Relaxed structures: Pm-3m MgAg(111) on P63/mmc Cd(0001)

3 cells of MgAg(111) on 7 of Cd(0001), with [11-2] along [5-4-10]; the film is strained by −2.0% and −2.0% in the plane and +1.2% along its normal. The learned potential PET-MAD placed the film on the substrate, for up to three pairs of terminations. DFT then relaxed up to 6 Å on each side of the interface, with the rest of the substrate held and the rest of the film rigid, and the same atoms of each slab alone.

The interface (21 Ag, 35 Cd and 21 Mg atoms), relaxed in r2SCAN+rVV10:
77
Lattice="-1.4905 7.7446 0 -5.9618 -5.1631 0 0 0 38.4" pbc="T T F"
Cd -5.966 -1.722 6.508
Cd -2.986 -1.722 6.508
Cd -4.476 0.86 6.508
Cd -1.495 0.86 6.508
Cd -5.966 3.441 6.508
Cd -2.985 3.441 6.508
Cd -1.495 6.023 6.508
Cd -5.965 -3.441 9.32
Cd -4.474 -0.859 9.32
Cd -1.493 -0.859 9.32
Cd -5.965 1.722 9.32
Cd -2.984 1.722 9.32
Cd -4.474 4.304 9.32
Cd -1.493 4.304 9.32
Cd -5.962 -1.721 12.043
Cd -2.981 -1.721 12.043
Cd -4.471 0.86 12.043
Cd -1.49 0.861 12.043
Cd -5.962 3.442 12.043
Cd -2.981 3.442 12.043
Cd -1.49 6.024 12.043
Cd -1.544 -0.82 14.507
Cd -5.913 -3.533 14.607
Cd -5.684 1.757 14.744
Cd -1.481 4.281 14.693
Cd -4.404 -0.816 14.79
Cd -4.381 4.31 15.066
Cd -2.797 1.558 15.884
Cd -1.607 6.528 16.935
Cd -5.967 -1.963 17.04
Cd -3.117 -1.188 17.622
Cd -5.606 3.324 17.715
Cd -2.794 3.947 17.717
Cd -1.324 1.136 18.678
Cd -5.679 0.33 18.847
Ag -2.49 6.163 19.636
Ag -4.998 -2.393 19.655
Ag -3.753 2.196 19.721
Mg -6.327 2.756 20.644
Mg -1.599 3.713 20.628
Mg -3.271 -0.456 20.667
Ag -4.25 4.583 21.348
Ag -1.252 1.152 21.634
Ag -5.688 0.286 21.751
Mg -5.146 -2.338 22.539
Mg -2.29 6.253 22.526
Mg -3.71 2.085 22.572
Ag -3.228 -0.536 23.548
Ag -6.228 2.824 23.524
Ag -1.66 3.713 23.537
Mg -4.195 4.578 24.431
Mg -5.687 0.279 24.531
Mg -1.212 1.134 24.492
Ag -5.181 -2.311 25.487
Ag -3.691 1.992 25.487
Ag -2.2 6.294 25.487
Mg -3.194 -0.59 26.447
Mg -6.175 2.852 26.447
Mg -1.704 3.713 26.447
Ag -5.679 0.271 27.389
Ag -1.208 1.132 27.389
Ag -4.189 4.574 27.389
Mg -5.179 -2.311 28.319
Mg -3.689 1.992 28.319
Mg -2.198 6.294 28.319
Ag -3.194 -0.589 29.287
Ag -6.175 2.853 29.287
Ag -1.703 3.714 29.287
Mg -5.678 0.27 30.276
Mg -1.207 1.131 30.276
Mg -4.188 4.573 30.276
Ag -5.178 -2.311 31.129
Ag -3.687 1.992 31.129
Ag -2.197 6.295 31.129
Mg -3.192 -0.587 32.139
Mg -6.173 2.855 32.139
Mg -1.702 3.716 32.139

The strained slab of Pm-3m MgAg(111) alone (21 Ag and 21 Mg atoms), relaxed in r2SCAN+rVV10:
42
Lattice="-1.4905 7.7446 0 -5.9618 -5.1631 0 0 0 25.6" pbc="T T F"
Ag -5.171 -2.299 6.686
Ag -3.684 2.006 6.686
Ag -2.195 6.303 6.686
Mg -3.204 -0.569 7.343
Mg -6.188 2.868 7.341
Mg -1.711 3.729 7.342
Ag -4.209 4.594 8.141
Ag -5.699 0.292 8.152
Ag -1.227 1.153 8.154
Mg -5.185 -2.295 9.344
Mg -3.698 2.01 9.343
Mg -2.209 6.308 9.343
Ag -3.183 -0.578 10.265
Ag -6.166 2.86 10.263
Ag -1.691 3.722 10.264
Mg -5.664 0.279 11.165
Mg -1.193 1.14 11.165
Mg -4.174 4.581 11.163
Ag -5.168 -2.303 12.207
Ag -3.677 2 12.207
Ag -2.187 6.302 12.207
Mg -3.181 -0.582 13.167
Mg -6.161 2.86 13.167
Mg -1.69 3.721 13.167
Ag -5.666 0.279 14.11
Ag -1.194 1.14 14.11
Ag -4.175 4.582 14.11
Mg -5.166 -2.303 15.039
Mg -3.675 2 15.039
Mg -2.185 6.302 15.039
Ag -3.18 -0.581 16.007
Ag -6.161 2.861 16.007
Ag -1.69 3.722 16.007
Mg -5.665 0.279 16.996
Mg -1.193 1.139 16.996
Mg -4.174 4.581 16.996
Ag -5.164 -2.302 17.85
Ag -3.674 2 17.85
Ag -2.183 6.303 17.85
Mg -3.179 -0.579 18.859
Mg -6.16 2.863 18.859
Mg -1.688 3.724 18.859

The interface (21 Ag, 35 Cd and 21 Mg atoms), relaxed in r2SCAN+rVV10:
77
Lattice="-1.4905 7.7446 0 -5.9618 -5.1631 0 0 0 40.32" pbc="T T F"
Cd -5.966 -1.722 7.428
Cd -2.986 -1.722 7.428
Cd -4.476 0.86 7.428
Cd -1.495 0.86 7.428
Cd -5.966 3.441 7.428
Cd -2.985 3.441 7.428
Cd -1.495 6.023 7.428
Cd -5.965 -3.441 10.24
Cd -4.474 -0.859 10.24
Cd -1.493 -0.859 10.24
Cd -5.965 1.722 10.24
Cd -2.984 1.722 10.24
Cd -4.474 4.304 10.24
Cd -1.493 4.304 10.24
Cd -5.962 -1.721 12.962
Cd -2.981 -1.721 12.962
Cd -4.471 0.86 12.962
Cd -1.49 0.861 12.962
Cd -5.962 3.442 12.962
Cd -2.981 3.442 12.962
Cd -1.49 6.024 12.962
Cd -2.953 1.655 15.484
Cd -5.895 1.755 15.47
Cd -1.586 -0.859 15.646
Cd -4.683 4.446 15.645
Cd -1.418 4.228 15.683
Cd -6.011 -3.486 16.432
Cd -4.544 -0.736 16.5
Cd -3.254 3.156 17.906
Cd -1.345 6.345 17.919
Cd -2.71 -1.81 18.659
Cd -6.661 -1.399 19.072
Cd -1.378 0.922 19.133
Cd -5.811 3.474 19.164
Cd -4.57 0.623 19.324
Mg -1.514 6.599 20.845
Mg -3.098 2.662 20.864
Mg -4.578 -1.989 20.987
Ag -2.568 -0.122 21.559
Ag -5.561 3.225 22.038
Ag -1.065 4.128 22.015
Mg -4.957 0.646 22.74
Mg -0.652 1.487 22.727
Mg -3.587 5.093 22.77
Ag -3.085 2.475 23.735
Ag -1.491 6.677 23.72
Ag -4.608 -1.939 23.796
Mg -2.556 -0.17 24.639
Mg -5.541 3.26 24.799
Mg -1.084 4.117 24.794
Ag -5.037 0.668 25.662
Ag -0.596 1.519 25.668
Ag -3.566 5.014 25.667
Mg -4.556 -1.901 26.684
Mg -3.066 2.401 26.684
Mg -1.576 6.704 26.684
Ag -2.569 -0.18 27.644
Ag -5.55 3.262 27.644
Ag -1.079 4.122 27.644
Mg -5.052 0.68 28.62
Mg -0.581 1.541 28.62
Mg -3.561 4.983 28.62
Ag -4.555 -1.9 29.528
Ag -3.065 2.402 29.528
Ag -1.574 6.705 29.528
Mg -2.567 -0.179 30.435
Mg -5.548 3.263 30.435
Mg -1.077 4.123 30.435
Ag -5.053 0.683 31.575
Ag -0.581 1.543 31.575
Ag -3.562 4.985 31.575
Mg -4.554 -1.899 32.402
Mg -3.064 2.404 32.402
Mg -1.573 6.706 32.402
Ag -2.567 -0.178 33.102
Ag -5.548 3.264 33.102
Ag -1.076 4.125 33.102

The strained slab of Pm-3m MgAg(111) alone (21 Ag and 21 Mg atoms), relaxed in r2SCAN+rVV10:
42
Lattice="-1.4905 7.7446 0 -5.9618 -5.1631 0 0 0 25.6" pbc="T T F"
Mg -4.57 -1.885 6.713
Mg -3.079 2.418 6.713
Mg -1.588 6.72 6.713
Ag -2.583 -0.164 7.656
Ag -5.564 3.279 7.658
Ag -1.093 4.139 7.658
Mg -5.061 0.695 8.45
Mg -0.591 1.555 8.451
Mg -3.571 4.998 8.45
Ag -4.553 -1.891 9.563
Ag -3.062 2.412 9.563
Ag -1.571 6.714 9.564
Mg -2.56 -0.172 10.496
Mg -5.541 3.27 10.497
Mg -1.069 4.13 10.498
Ag -5.049 0.69 11.415
Ag -0.578 1.55 11.415
Ag -3.559 4.993 11.415
Mg -4.547 -1.894 12.442
Mg -3.056 2.409 12.442
Mg -1.566 6.711 12.442
Ag -2.559 -0.173 13.403
Ag -5.54 3.269 13.403
Ag -1.069 4.13 13.403
Mg -5.042 0.688 14.379
Mg -0.571 1.548 14.379
Mg -3.552 4.99 14.379
Ag -4.545 -1.893 15.287
Ag -3.055 2.41 15.287
Ag -1.565 6.712 15.287
Mg -2.558 -0.172 16.194
Mg -5.539 3.27 16.194
Mg -1.067 4.131 16.194
Ag -5.043 0.69 17.334
Ag -0.572 1.551 17.334
Ag -3.553 4.993 17.334
Mg -4.545 -1.891 18.161
Mg -3.054 2.411 18.161
Mg -1.564 6.714 18.161
Ag -2.557 -0.171 18.861
Ag -5.538 3.272 18.861
Ag -1.066 4.132 18.861
